Relaxed surfaces of RbTe2Y20Ge18 (Cmmm)

Miller indices refer to the conventional cell with roughly a = 4.0 Å, b = 117.4 Å, c = 4.3 Å. A slab's termination, or an adsorbate's site, needn't be the most stable one. Unless it was free, the lattice is the bulk crystal's, which may come from another functional.

A (010) slab (36 Ge, 2 Rb, 4 Te and 40 Y atoms), relaxed in r2SCAN:
82
Lattice="5.8395 0 0 0.4311 5.8235 0 0 0 74.5189" pbc="T T F"
Rb 5.838 0.001 7.984
Te 4.486 1.457 11.074
Te 1.782 4.369 11.075
Y 1.569 1.46 12.037
Y 4.699 4.366 12.037
Y 4.486 1.458 14.319
Y 1.783 4.368 14.319
Ge 1.568 1.457 14.894
Ge 4.702 4.368 14.894
Ge 2.919 0.001 16.719
Ge 6.054 2.913 16.719
Y 5.839 0.001 17.287
Y 3.135 2.912 17.288
Y 2.919 0.001 19.691
Y 6.054 2.912 19.691
Ge 5.839 0.001 20.253
Ge 3.135 2.912 20.253
Ge 4.487 1.457 22.082
Ge 1.783 4.368 22.082
Y 1.567 1.456 22.65
Y 4.702 4.368 22.65
Y 4.487 1.456 25.052
Y 1.783 4.368 25.052
Ge 1.567 1.456 25.621
Ge 4.703 4.368 25.621
Ge 2.919 0 27.444
Ge 0.215 2.912 27.444
Y 0 0 28.015
Y 3.135 2.912 28.015
Y 2.92 0 30.414
Y 0.215 2.912 30.414
Ge 0 0 30.985
Ge 3.135 2.912 30.985
Ge 4.487 1.456 32.806
Ge 1.783 4.368 32.806
Y 1.567 1.456 33.379
Y 4.703 4.368 33.379
Y 4.487 1.456 35.777
Y 1.783 4.368 35.777
Ge 1.568 1.456 36.349
Ge 4.703 4.368 36.349
Ge 2.92 0 38.17
Ge 0.216 2.912 38.17
Y 0 0 38.742
Y 3.135 2.912 38.742
Y 2.92 0 41.14
Y 0.216 2.912 41.14
Ge 0 0 41.712
Ge 3.135 2.912 41.713
Ge 4.488 1.456 43.534
Ge 1.783 4.367 43.534
Y 1.568 1.456 44.105
Y 4.703 4.367 44.105
Y 4.488 1.456 46.504
Y 1.784 4.367 46.504
Ge 1.568 1.456 47.075
Ge 4.703 4.367 47.075
Ge 2.92 0 48.898
Ge 0.216 2.911 48.898
Y 0 -0.001 49.467
Y 3.136 2.911 49.467
Y 2.92 0 51.869
Y 0.216 2.911 51.869
Ge 3.136 2.911 52.436
Ge 0.432 5.823 52.436
Ge 4.488 1.455 54.266
Ge 1.784 4.367 54.266
Y 1.568 1.455 54.828
Y 4.704 4.367 54.828
Y 4.488 1.455 57.232
Y 1.784 4.367 57.231
Ge 1.568 1.455 57.8
Ge 4.704 4.367 57.8
Ge 0.217 2.912 59.625
Ge 3.351 5.822 59.625
Y 3.135 2.912 60.2
Y 0.433 5.822 60.2
Y 0.219 2.913 62.482
Y 3.349 5.82 62.482
Te 3.136 2.911 63.444
Te 0.432 5.822 63.445
Rb 4.489 1.455 66.535

A (131) slab (72 Ge, 4 Rb, 8 Te and 80 Y atoms), relaxed in r2SCAN with the first 62 atoms held:
164
Lattice="5.8395 0 0 -1.7832 58.7814 0 0 0 27.5225" pbc="T T F"
Ge -0.216 41.054 11.651
Y 2.704 41.622 11.693
Ge 1.352 24.893 11.907
Y 4.272 25.468 11.95
Y -0.216 44.016 11.872
Ge 2.704 44.584 11.914
Y 1.352 27.856 12.128
Ge 2.92 8.734 12.163
Y 0 9.309 12.206
Ge 4.272 28.43 12.17
Y 2.92 11.703 12.384
Ge 0 12.265 12.426
Ge -0.216 51.744 12.448
Y 2.704 52.336 12.492
Ge 1.352 35.594 12.704
Y 4.272 36.166 12.747
Y -0.216 54.596 12.66
Te 2.704 55.572 12.733
Y 1.352 38.556 12.925
Ge 2.92 19.436 12.96
Y 0 20.009 13.003
Ge 4.272 39.129 12.968
Te 4.487 2.993 13.195
Y 2.92 22.399 13.181
Ge 0 22.971 13.224
Y 1.568 3.969 13.268
Y 4.487 6.23 13.436
Ge 1.568 6.821 13.48
Ge 1.352 46.3 13.502
Y 4.272 46.862 13.544
Y 1.352 49.256 13.722
Ge 2.92 30.135 13.757
Y 0 30.709 13.8
Ge 4.272 49.831 13.765
Ge 4.487 13.981 14.014
Y 2.92 33.097 13.978
Ge 0 33.672 14.021
Y 1.568 14.549 14.056
Y 4.487 16.943 14.234
Ge 1.568 17.511 14.277
Rb 1.352 58.565 14.416
Ge 2.92 40.838 14.555
Y 0 41.406 14.597
Ge 4.487 24.677 14.811
Y 2.92 43.8 14.776
Ge 0 44.368 14.818
Y 1.568 25.252 14.853
Y 4.487 27.639 15.031
Ge 0.216 8.517 15.067
Y 3.135 9.093 15.109
Ge 1.568 28.214 15.074
Y 0.216 11.487 15.288
Ge 3.135 12.049 15.33
Ge 2.92 51.527 15.351
Y 0 52.119 15.395
Ge 4.487 35.378 15.608
Y 2.92 54.38 15.564
Te 0 55.356 15.637
Y 1.568 35.95 15.651
Y 4.487 38.339 15.829
Ge 0.216 19.22 15.864
Ge 1.568 38.912 15.871
Rb 2.231 0.322 7.736
Ge 2.611 30.467 7.969
Y -0.363 31.137 8.139
Ge 4.194 14.307 8.223
Ge -0.315 34.149 8.249
Y 2.55 33.452 8.305
Y 1.219 14.978 8.398
Ge 1.256 17.989 8.503
Y 4.121 17.291 8.56
Ge 2.612 41.175 8.74
Y -0.363 41.863 8.893
Ge 4.172 25.007 8.994
Ge -0.31 44.862 9.007
Y 1.212 25.657 9.121
Ge 1.117 28.675 9.079
Y 2.557 44.163 9.069
Ge -0.046 8.859 9.244
Ge 2.705 12.513 9.327
Y 4.024 28.03 9.287
Y 2.836 9.493 9.396
Y -0.223 11.876 9.537
Ge 2.667 51.853 9.532
Te -0.349 55.543 9.461
Ge 4.021 35.757 9.618
Y -0.293 52.424 9.702
Y 2.559 54.693 9.841
Ge -0.252 19.592 9.878
Y 1.093 36.355 9.882
Ge 1.108 39.398 9.878
Te 1.465 3.407 10.027
Y 2.659 20.194 10.138
Ge 2.673 23.226 10.129
Y 4.02 38.769 10.059
Ge 4.345 7.005 10.267
Y -0.253 22.614 10.32
Y 4.382 4.174 10.426
Ge 4.038 46.454 10.407
Y 1.406 6.507 10.596
Y 1.112 47.043 10.669
Ge 1.148 50.037 10.656
Ge -0.225 30.335 10.913
Y 2.68 30.928 10.922
Y 4.037 49.435 10.873
Y -0.238 33.286 11.1
Rb -1.768 58.775 11.108
Ge 1.347 14.181 11.172
Y 4.252 14.769 11.178
Ge 2.692 33.884 11.171
Y 1.334 17.127 11.355
Ge 4.264 17.73 11.427
Y 3.149 19.827 15.89
Y 0.239 22.181 16.064
Ge 3.144 22.773 16.069
Te 1.698 2.741 16.179
Y 4.631 3.772 16.264
Y 1.755 6.043 16.336
Ge 4.675 6.612 16.3
Ge -1.353 46.066 16.349
Y 1.574 46.65 16.426
Y -1.331 49.01 16.591
Ge 1.574 49.575 16.595
Y 3.172 30.488 16.661
Ge 0.245 29.876 16.847
Y 0.255 32.899 16.848
Y 4.726 14.362 16.908
Ge 1.793 13.767 17.098
Y 1.82 16.772 17.107
Ge 3.166 33.496 17.116
Ge 4.732 17.37 17.375
Y 3.166 41.181 17.467
Ge 0.239 40.554 17.646
Y 0.249 43.587 17.634
Y 4.734 25.08 17.694
Y 0.405 9.014 17.926
Ge 1.8 24.438 17.905
Y 1.706 27.451 17.863
Ge 3.156 44.175 17.904
Ge 4.586 28.099 17.987
Y 3.24 11.368 18.129
Ge 3.288 8.415 18.188
Ge 0.288 12.002 18.239
Y 3.095 51.803 18.217
Rb -1.595 58.391 18.297
Y 0.117 54.084 18.376
Ge 1.663 35.086 18.508
Y 4.639 35.785 18.457
Ge 0.149 51.27 18.504
Y 1.714 38.088 18.627
Ge 3.233 18.973 18.75
Y 0.369 19.67 18.709
Y 3.28 21.983 18.849
Ge 4.579 38.774 18.782
Te 3.031 54.899 18.815
Y 1.877 3.808 19.028
Ge 0.306 22.651 19.019
Y 4.726 6.046 19.092
Y -1.221 46.464 19.219
Ge 1.771 6.626 19.293
Ge 1.647 45.782 19.274
Te 4.783 2.94 19.443
Y 1.662 48.776 19.372
Ge -1.309 49.439 19.551

A (171) slab (72 Ge, 4 Rb, 8 Te and 80 Y atoms), relaxed in r2SCAN with the first 65 atoms held:
164
Lattice="5.8395 0 0 -2.2143 59.4982 0 0 0 28.4517" pbc="T T F"
Ge -0.216 40.845 12.096
Y -1.783 49.304 12.089
Y 2.704 41.406 12.193
Ge 1.137 49.872 12.187
Ge 0.216 8.13 12.319
Y 4.487 16.596 12.313
Y 3.135 8.698 12.418
Ge 1.568 17.157 12.411
Ge 1.352 35.308 12.611
Y -0.216 43.771 12.604
Y 4.272 35.873 12.709
Ge 2.704 44.332 12.702
Te 1.783 2.316 12.786
Y 0.216 11.063 12.829
Ge 3.135 11.619 12.925
Y 4.703 3.28 12.953
Ge 2.92 29.772 13.126
Y 1.352 38.234 13.119
Y 0 30.339 13.225
Ge 4.272 38.8 13.218
Y 1.783 5.513 13.342
Ge 4.703 6.098 13.443
Ge 4.487 24.237 13.641
Y 2.92 32.698 13.635
Y 1.568 24.805 13.74
Ge 0 33.266 13.733
Rb -1.783 58.501 13.687
Ge -0.216 51.405 13.932
Y 2.704 51.99 14.033
Ge 0.216 18.704 14.157
Y 4.487 27.164 14.15
Ge 1.568 27.731 14.249
Y 3.135 19.27 14.256
Ge 1.352 45.884 14.45
Y -0.216 54.223 14.422
Y -1.568 46.44 14.546
Te 2.704 55.188 14.589
Ge 1.783 13.171 14.673
Y 0.216 21.63 14.666
Y 4.703 13.732 14.771
Ge 3.135 22.196 14.764
Ge 2.92 40.346 14.964
Y 1.352 48.805 14.957
Y 0 40.907 15.062
Ge -1.568 49.374 15.056
Ge 3.351 7.631 15.188
Y 1.783 16.098 15.182
Y 0.431 8.2 15.286
Ge 4.703 16.659 15.279
Ge 4.487 34.809 15.479
Y 2.92 43.272 15.473
Y 1.568 35.374 15.578
Ge 0 43.834 15.571
Te 4.918 1.817 15.654
Y 3.351 10.565 15.698
Y 1.999 2.781 15.822
Ge 0.431 11.12 15.794
Ge 0.216 29.273 15.995
Y -1.352 37.735 15.988
Y 3.135 29.841 16.093
Ge 1.568 38.301 16.087
Y 4.918 5.014 16.21
Ge 1.999 5.599 16.312
Ge 1.783 23.738 16.51
Y 0.216 32.2 16.503
Rb 5.407 0.147 7.056
Ge -0.408 52.197 8.171
Y 2.481 52.745 8.424
Te 2.418 55.89 8.383
Ge 1.091 46.695 8.693
Y -0.512 55.003 8.706
Ge 1.492 14.063 8.936
Y 3.98 47.307 8.897
Ge 3.919 50.281 9.076
Y 4.358 14.714 9.178
Ge 2.626 41.186 9.203
Y 0.963 49.654 9.284
Ge 3.087 8.539 9.427
Y -0.332 41.82 9.391
Y 1.419 17.006 9.535
Y 0.129 9.159 9.639
Ge 4.394 17.712 9.554
Ge -0.406 44.809 9.628
Te 4.596 3.04 9.664
Ge 4.181 35.671 9.719
Y 2.495 44.175 9.792
Ge 0.002 12.172 9.866
Y 1.219 36.3 9.912
Y 2.913 11.517 10.012
Y 1.672 3.76 10.144
Ge -0.093 30.148 10.235
Ge 1.128 39.315 10.159
Ge 1.635 6.597 10.273
Y 4.037 38.661 10.305
Y 2.784 30.774 10.428
Rb 0.942 59.032 10.376
Y 4.537 6.066 10.542
Ge 2.688 33.791 10.671
Ge 1.467 24.632 10.755
Y -0.241 33.136 10.819
Y 4.344 25.265 10.942
Ge 2.888 19.169 11.091
Ge 2.521 51.889 11.145
Ge 4.254 28.266 11.184
Y -0.398 52.455 11.162
Y 1.324 27.614 11.336
Y -0.039 19.741 11.414
Y 2.557 54.713 11.457
Ge 4.078 46.376 11.632
Ge -0.032 22.754 11.714
Y 1.164 46.93 11.668
Te -0.353 55.695 11.662
Y 2.881 22.123 11.839
Ge 4.485 13.661 11.865
Y 1.551 14.237 11.923
Y 4.704 24.301 16.624
Ge 3.128 32.775 16.556
Y -0.039 51.43 16.827
Ge 3.361 18.218 16.973
Y 1.784 26.659 17.025
Y 0.452 18.811 17.102
Ge 4.697 27.238 17.072
Ge 2.857 50.877 17.084
Y 2.823 53.679 17.195
Y 1.577 45.981 17.367
Y 3.373 21.137 17.513
Ge -1.348 45.34 17.518
Rb 1.174 57.936 17.479
Y 2.028 13.263 17.593
Ge 0.44 21.727 17.578
Ge 4.936 12.646 17.726
Y -1.472 48.339 17.738
Te -0.105 54.455 17.703
Y 3.158 40.471 17.879
Ge 1.407 48.954 17.945
Y 4.96 15.645 18.018
Ge 0.228 39.815 18.029
Y 3.569 7.82 18.088
Ge 0.617 7.186 18.276
Ge 2.032 16.218 18.337
Y 0.127 42.83 18.267
Y -1.115 34.941 18.391
Y 0.554 10.149 18.505
Ge 1.795 34.285 18.54
Ge 3.004 43.459 18.465
Y 5.066 2.515 18.62
Ge 3.437 10.77 18.685
Y 1.698 37.303 18.784
Te 2.134 1.611 18.921
Y 0.451 29.408 18.907
Y 2.071 4.732 18.986
Ge -1.264 37.932 18.977
Ge 3.362 28.752 19.054
Ge 4.95 5.287 19.213
Y 3.262 31.775 19.273
Y 2.026 23.877 19.424
Ge 0.301 32.402 19.485
Ge 4.934 23.209 19.568
Y 4.828 26.242 19.791
Ge 0.529 17.68 19.858
Y 3.503 18.381 19.87
Ge 1.869 26.867 20.004
Y 0.576 20.667 20.262
Ge 3.44 21.317 20.496

A (151) slab (72 Ge, 4 Rb, 8 Te and 80 Y atoms), relaxed in r2SCAN with the first 61 atoms held:
164
Lattice="5.8395 0 0 0.921 59.0692 0 0 0 27.6024" pbc="T T F"
Y 2.92 11.646 11.697
Y 1.137 47.064 11.694
Ge 5.839 12.206 11.767
Ge 1.352 24.844 11.869
Y 4.272 25.416 11.94
Y 4.056 49.446 11.99
Te 4.487 2.907 12.079
Ge 1.137 50.019 12.061
Y 1.568 3.878 12.2
Y 1.352 27.792 12.235
Ge 4.272 28.363 12.306
Ge 5.624 40.998 12.408
Y 4.487 6.127 12.479
Y 2.704 41.563 12.478
Ge 1.568 6.716 12.552
Ge 2.92 19.342 12.653
Y 5.839 19.912 12.724
Y 5.624 43.945 12.774
Ge 2.704 44.511 12.844
Y 2.92 22.29 13.019
Ge 5.839 22.859 13.09
Rb 4.056 58.71 13.141
Ge 1.352 35.492 13.192
Y 4.272 36.062 13.262
Ge 4.487 13.841 13.437
Y 1.568 14.406 13.507
Y 1.352 38.44 13.558
Ge 4.272 39.01 13.628
Ge 5.624 51.635 13.729
Y 4.487 16.789 13.803
Y 2.704 52.224 13.802
Ge 1.568 17.354 13.873
Ge 2.92 29.988 13.975
Y 5.839 30.56 14.046
Y 5.624 54.473 14.082
Ge 0.216 8.332 14.22
Te 2.704 55.445 14.202
Y 3.135 8.905 14.291
Y 2.92 32.936 14.341
Ge 5.839 33.508 14.412
Ge 1.352 46.146 14.515
Y 0.216 11.287 14.587
Y 4.272 46.705 14.584
Ge 3.135 11.847 14.656
Ge 4.487 24.485 14.759
Y 1.568 25.057 14.83
Y 1.352 49.088 14.88
Te 1.783 2.548 14.969
Ge 4.272 49.66 14.951
Y 4.703 3.519 15.089
Y 4.487 27.433 15.125
Ge 1.568 28.004 15.196
Ge 2.92 40.639 15.298
Y 1.783 5.769 15.369
Ge 4.703 6.358 15.442
Y 5.839 41.204 15.368
Ge 6.055 18.983 15.543
Y 3.135 19.553 15.613
Y 2.92 43.586 15.664
Ge 5.839 44.152 15.734
Y 6.055 21.931 15.909
Ge 5.421 52.096 7.932
Te 2.409 55.785 7.957
Ge 2.612 30.592 8.209
Y 2.467 52.666 8.16
Y 5.316 54.899 8.332
Y 5.477 31.253 8.411
Ge 5.796 9 8.45
Y 2.826 9.653 8.664
Y 2.549 33.557 8.689
Ge 5.524 34.256 8.667
Ge 1.077 46.671 8.727
Te 1.458 3.514 8.927
Y 5.705 11.959 8.901
Ge 2.838 12.646 8.892
Y 3.967 47.288 8.899
Ge 3.907 50.254 8.949
Ge 4.18 25.084 8.962
Y 1.22 25.718 9.126
Ge 1.118 28.749 9.232
Y 0.951 49.642 9.179
Rb 1.193 59.061 9.264
Y 4.372 4.307 9.405
Ge 4.338 7.123 9.41
Y 4.025 28.091 9.405
Ge 2.614 41.218 9.505
Y 1.393 6.578 9.676
Ge 5.74 19.598 9.75
Y 5.497 41.865 9.653
Ge 5.423 44.842 9.756
Y 2.779 20.241 9.905
Ge 2.689 23.246 9.998
Y 2.484 44.223 9.953
Ge 4.02 35.79 10.119
Y 5.598 22.606 10.185
Ge 1.328 14.174 10.355
Y 1.091 36.378 10.408
Ge 1.111 39.402 10.561
Y 4.236 14.752 10.655
Y 4.023 38.783 10.714
Ge 4.243 17.772 10.803
Ge 2.517 51.978 10.924
Y 5.436 52.545 10.914
Y 1.318 17.149 10.953
Ge 5.615 30.322 11.144
Y 2.56 54.811 11.095
Y 2.679 30.914 11.181
Te 5.493 55.835 11.229
Ge 2.913 8.729 11.404
Y 5.818 9.286 11.431
Y 5.603 33.259 11.474
Ge 2.694 33.859 11.575
Ge 4.058 46.504 11.68
Ge 3.13 22.502 15.931
Ge 4.497 35.139 16.029
Y 1.588 35.738 16.13
Ge 1.788 13.496 16.272
Y 4.718 14.089 16.374
Y 4.51 38.084 16.423
Rb 1.34 58.337 16.435
Ge 1.576 38.676 16.459
Y 5.79 51.81 16.624
Y 1.803 16.435 16.668
Ge 4.709 17.027 16.706
Y 3.173 30.207 16.893
Ge 2.851 51.293 16.922
Y 2.814 54.13 16.909
Ge 6.085 29.586 17.049
Y 0.449 8.596 17.127
Y 6.101 32.616 17.195
Ge 3.339 7.985 17.319
Te 5.73 54.876 17.349
Y 3.377 10.985 17.445
Y 1.573 46.392 17.424
Ge 3.172 33.204 17.485
Ge 4.488 45.756 17.611
Ge 0.451 11.566 17.727
Y 4.725 24.746 17.659
Y 4.361 48.77 17.679
Ge 1.795 24.106 17.847
Y 1.926 3.291 17.9
Y 1.706 27.113 17.944
Ge 1.402 49.396 17.859
Ge 4.585 27.757 18.098
Te 4.835 2.424 18.242
Y 4.778 5.551 18.151
Y 3.161 40.909 18.199
Ge 1.819 6.115 18.348
Y 0.458 19.261 18.443
Ge 6.068 40.25 18.376
Y 5.96 43.282 18.475
Ge 3.366 18.601 18.611
Ge 2.999 43.917 18.644
Y 3.262 21.636 18.694
Ge 6.142 22.269 18.88
Ge 1.666 34.74 18.936
Y 4.641 35.44 18.914
Ge 4.796 13.1 19.187
Y 1.929 13.799 19.155
Y 1.71 37.744 19.191
Y 4.846 16.098 19.438
Ge 4.575 38.406 19.395
Ge 1.871 16.761 19.64
Rb 4.962 57.874 19.8

A (151) slab (72 Ge, 4 Rb, 8 Te and 80 Y atoms), relaxed in r2SCAN with the first 60 atoms held:
164
Lattice="5.8395 0 0 0.921 59.0692 0 0 0 27.6001" pbc="T T F"
Y 4.487 6.127 11.694
Y 2.704 41.563 11.693
Ge 1.568 6.716 11.767
Ge 2.92 19.342 11.868
Y 5.839 19.912 11.938
Y 5.624 43.945 11.989
Ge 2.704 44.511 12.059
Y 2.92 22.29 12.234
Ge 5.839 22.859 12.304
Ge 1.352 35.492 12.406
Rb 4.056 58.71 12.355
Y 4.272 36.062 12.477
Ge 4.487 13.841 12.652
Y 1.568 14.406 12.722
Y 1.352 38.44 12.772
Ge 4.272 39.01 12.843
Ge 5.624 51.635 12.944
Y 4.487 16.789 13.018
Y 2.704 52.224 13.017
Ge 1.568 17.354 13.088
Ge 2.92 29.988 13.19
Y 5.839 30.56 13.261
Y 5.624 54.473 13.296
Ge 0.216 8.332 13.435
Te 2.704 55.445 13.417
Y 3.135 8.905 13.506
Y 2.92 32.936 13.556
Ge 5.839 33.508 13.627
Ge 1.352 46.146 13.729
Y 0.216 11.287 13.802
Y 4.272 46.705 13.799
Ge 3.135 11.847 13.871
Ge 4.487 24.485 13.973
Y 1.568 25.057 14.044
Y 1.352 49.088 14.094
Te 1.783 2.548 14.183
Ge 4.272 49.66 14.166
Y 4.703 3.519 14.304
Y 4.487 27.433 14.339
Ge 1.568 28.004 14.41
Ge 2.92 40.639 14.512
Y 1.783 5.769 14.583
Y 5.839 41.204 14.583
Ge 4.703 6.358 14.656
Ge 6.055 18.983 14.757
Y 3.135 19.553 14.828
Y 2.92 43.586 14.878
Ge 5.839 44.152 14.949
Y 6.055 21.931 15.123
Ge 3.135 22.5 15.194
Rb 1.352 58.352 15.245
Ge 4.487 35.133 15.296
Y 1.568 35.703 15.366
Ge 1.783 13.482 15.541
Y 4.703 14.048 15.611
Y 4.487 38.081 15.662
Ge 1.568 38.651 15.733
Ge 2.92 51.276 15.833
Y 1.783 16.43 15.907
Y 5.839 51.865 15.906
Ge 1.07 46.752 7.966
Te 1.438 3.634 8.051
Ge 4.181 25.095 8.208
Y 3.94 47.403 8.164
Y 1.206 25.755 8.41
Ge 4.021 50.405 8.416
Y 1.051 49.717 8.464
Y 4.346 4.426 8.619
Rb 5.717 0.166 8.727
Y 4.119 28.059 8.687
Ge 1.254 28.757 8.667
Ge 2.626 41.227 8.722
Y 1.49 6.636 8.935
Ge 4.453 7.244 8.891
Y 5.507 41.862 8.905
Ge 5.749 19.587 8.959
Ge 5.411 44.895 8.984
Y 2.789 20.223 9.125
Ge 2.688 23.252 9.232
Y 2.474 44.236 9.156
Y 5.594 22.592 9.404
Ge 4.176 35.739 9.503
Ge 1.465 14.116 9.741
Y 1.216 36.384 9.658
Ge 1.129 39.393 9.759
Ge 2.562 52.02 9.791
Y 4.346 14.754 9.908
Y 4.038 38.749 9.943
Ge 4.258 17.753 9.998
Ge 5.588 30.293 10.117
Y 1.327 17.11 10.183
Y 5.458 52.48 10.183
Te 5.525 55.658 10.219
Ge 2.927 8.756 10.366
Y 2.659 30.881 10.407
Y 2.607 54.785 10.48
Ge 2.676 33.911 10.552
Y 5.816 9.301 10.691
Y 5.588 33.288 10.709
Ge 5.818 12.295 10.81
Ge 4.063 46.47 10.898
Y 1.136 47.056 10.929
Y 2.893 11.68 10.957
Ge 1.345 24.82 11.143
Te 4.543 2.888 11.23
Y 4.25 25.413 11.179
Y 4.041 49.411 11.229
Y 1.613 3.89 11.319
Ge 1.134 49.967 11.343
Y 1.333 27.758 11.473
Ge 4.264 28.358 11.573
Ge 5.631 40.995 11.67
Ge 4.696 16.998 15.93
Ge 6.063 29.635 16.027
Y 3.154 30.234 16.127
Ge 3.353 8.026 16.258
Y 2.875 54.102 16.281
Y 0.446 8.581 16.372
Y 6.077 32.579 16.421
Te 5.784 55.105 16.37
Ge 3.143 33.173 16.457
Y 1.594 46.313 16.643
Y 3.351 10.937 16.672
Ge 0.424 11.523 16.702
Ge 4.509 45.698 16.791
Y 4.739 24.704 16.891
Y 4.511 48.691 16.909
Ge 1.812 24.082 17.048
Y 1.881 3.208 17.12
Y 1.828 27.112 17.193
Ge 1.56 49.236 17.234
Te 4.802 2.334 17.381
Y 4.868 5.512 17.417
Y 3.16 40.882 17.418
Ge 4.739 27.7 17.483
Ge 6.069 40.24 17.602
Y 0.45 19.243 17.657
Y 5.981 43.239 17.692
Ge 1.926 5.972 17.809
Ge 3.358 18.6 17.842
Y 3.272 21.608 17.942
Ge 3.022 43.877 17.859
Ge 6.151 22.254 18.097
Y 4.733 35.4 18.196
Y 2.013 13.757 18.444
Ge 1.799 34.74 18.368
Y 1.699 37.77 18.475
Ge 4.916 13.098 18.616
Ge 4.578 38.405 18.641
Y 4.82 16.13 18.695
Ge 5.874 50.748 18.709
Y 2.998 51.357 18.666
Ge 1.862 16.765 18.878
Ge 3.233 29.236 18.933
Y 6.208 29.934 18.913
Rb 4.61 57.827 18.873
Y 5.981 53.566 18.981
Y 3.437 8.276 19.136
Ge 0.466 7.588 19.184
Y 3.281 32.237 19.19
Y 0.547 10.59 19.436
Ge 6.146 32.897 19.392
Te 3.05 54.358 19.549
Ge 3.418 11.241 19.634

A (171) slab (72 Ge, 4 Rb, 8 Te and 80 Y atoms), relaxed in r2SCAN with the first 73 atoms held:
164
Lattice="5.8395 0 0 -2.2143 59.4982 0 0 0 29.4816" pbc="T T F"
Y 2.704 41.406 12.193
Ge 1.137 49.872 12.187
Ge 0.216 8.13 12.319
Y 4.487 16.596 12.313
Y 3.135 8.698 12.418
Ge 1.568 17.157 12.411
Ge 1.352 35.308 12.611
Y -0.216 43.771 12.604
Y 4.272 35.873 12.709
Ge 2.704 44.332 12.702
Te 1.783 2.316 12.786
Y 0.216 11.063 12.829
Ge 3.135 11.619 12.925
Y 4.703 3.28 12.953
Ge 2.92 29.772 13.126
Y 1.352 38.234 13.119
Y 0 30.339 13.225
Ge 4.272 38.8 13.218
Y 1.783 5.513 13.342
Ge 4.703 6.098 13.443
Ge 4.487 24.237 13.641
Y 2.92 32.698 13.635
Y 1.568 24.805 13.74
Ge 0 33.266 13.733
Rb -1.783 58.501 13.687
Ge -0.216 51.405 13.932
Y 2.704 51.99 14.033
Ge 0.216 18.704 14.157
Y 4.487 27.164 14.15
Ge 1.568 27.731 14.249
Y 3.135 19.27 14.256
Ge 1.352 45.884 14.45
Y -0.216 54.223 14.422
Y -1.568 46.44 14.546
Te 2.704 55.188 14.589
Ge 1.783 13.171 14.673
Y 0.216 21.63 14.666
Y 4.703 13.732 14.771
Ge 3.135 22.196 14.764
Ge 2.92 40.346 14.964
Y 1.352 48.805 14.957
Y 0 40.907 15.062
Ge -1.568 49.374 15.056
Ge 3.351 7.631 15.188
Y 1.783 16.098 15.182
Y 0.431 8.2 15.286
Ge 4.703 16.659 15.279
Ge 4.487 34.809 15.479
Y 2.92 43.272 15.473
Y 1.568 35.374 15.578
Ge 0 43.834 15.571
Te 4.918 1.817 15.654
Y 3.351 10.565 15.698
Y 1.999 2.781 15.822
Ge 0.431 11.12 15.794
Ge 0.216 29.273 15.995
Y -1.352 37.735 15.988
Y 3.135 29.841 16.093
Ge 1.568 38.301 16.087
Y 4.918 5.014 16.21
Ge 1.999 5.599 16.312
Ge 1.783 23.738 16.51
Y 0.216 32.2 16.503
Y 4.703 24.306 16.609
Ge 3.135 32.767 16.602
Rb 1.352 58.002 16.556
Ge 2.92 50.906 16.8
Y 0 51.491 16.902
Ge 3.351 18.205 17.026
Y 1.783 26.665 17.019
Y 0.431 18.771 17.124
Ge 4.703 27.232 17.118
Y 2.92 53.724 17.29
Rb 5.425 0.101 7.109
Ge -0.414 52.192 8.166
Y 2.472 52.743 8.42
Te 2.413 55.888 8.38
Ge 1.093 46.686 8.69
Y -0.517 54.999 8.711
Y 3.983 47.299 8.892
Ge 3.913 50.277 9.063
Ge 2.633 41.181 9.211
Y 0.96 49.647 9.28
Y -0.324 41.811 9.417
Te 4.586 3.136 9.622
Ge -0.404 44.803 9.624
Ge 4.184 35.666 9.721
Y 2.498 44.17 9.794
Y 1.223 36.295 9.911
Y 1.659 3.859 10.193
Ge -0.091 30.137 10.236
Ge 1.133 39.308 10.161
Y 4.041 38.657 10.308
Y 2.786 30.766 10.429
Rb 0.954 59.055 10.416
Y 4.651 6.101 10.609
Ge 1.759 6.686 10.59
Ge 2.69 33.785 10.671
Ge 1.482 24.605 10.752
Y -0.24 33.13 10.819
Y 4.359 25.232 10.944
Ge 2.524 51.878 11.138
Ge 4.257 28.254 11.184
Y -0.397 52.454 11.156
Ge 3.043 19.067 11.276
Y 1.328 27.598 11.333
Y 0.106 19.705 11.457
Y 2.551 54.709 11.451
Ge 4.08 46.374 11.633
Ge -0.007 22.714 11.687
Y 1.161 46.929 11.671
Te -0.36 55.688 11.665
Ge 4.603 13.56 11.8
Y 2.903 22.066 11.853
Y 1.667 14.178 11.983
Ge -0.206 40.833 12.143
Y -1.773 49.291 12.061
Y 1.577 46 17.363
Y 3.352 21.125 17.538
Ge -1.348 45.358 17.523
Ge 4.91 12.682 17.553
Ge 0.423 21.704 17.585
Y 1.991 13.239 17.659
Y -1.453 48.364 17.747
Te -0.013 54.508 17.727
Y 3.159 40.475 17.88
Ge 1.442 49.005 17.93
Ge 0.652 7.197 17.997
Ge 0.229 39.819 18.032
Y 3.586 7.752 18.13
Y 4.915 15.597 18.057
Ge 1.99 16.174 18.103
Y 0.126 42.84 18.268
Y -1.11 34.94 18.395
Ge 1.799 34.283 18.543
Ge 3.002 43.472 18.463
Y 5.05 2.387 18.63
Y 0.648 10.085 18.552
Ge 3.56 10.668 18.61
Te 2.129 1.487 18.807
Y 1.7 37.305 18.784
Y 0.457 29.406 18.91
Y 2.177 4.642 19.031
Ge -1.263 37.934 18.977
Ge 3.366 28.749 19.057
Y 3.271 31.77 19.299
Ge 5.075 5.092 19.439
Y 2.02 23.872 19.421
Ge 0.308 32.399 19.492
Ge 4.929 23.219 19.572
Y 4.834 26.237 19.817
Y 3.582 18.344 19.942
Ge 1.872 26.866 20.007
Ge 0.653 17.692 20.091
Y 0.554 20.709 20.304
Y 5.15 12.819 20.466
Ge 3.435 21.338 20.519
Ge 2.215 12.155 20.611
Y 2.116 15.181 20.825
Ge 3.614 6.624 20.893
Y 0.741 7.318 20.889
Ge 4.998 15.808 21.037
Y 3.689 9.612 21.297
Ge 0.718 10.25 21.527
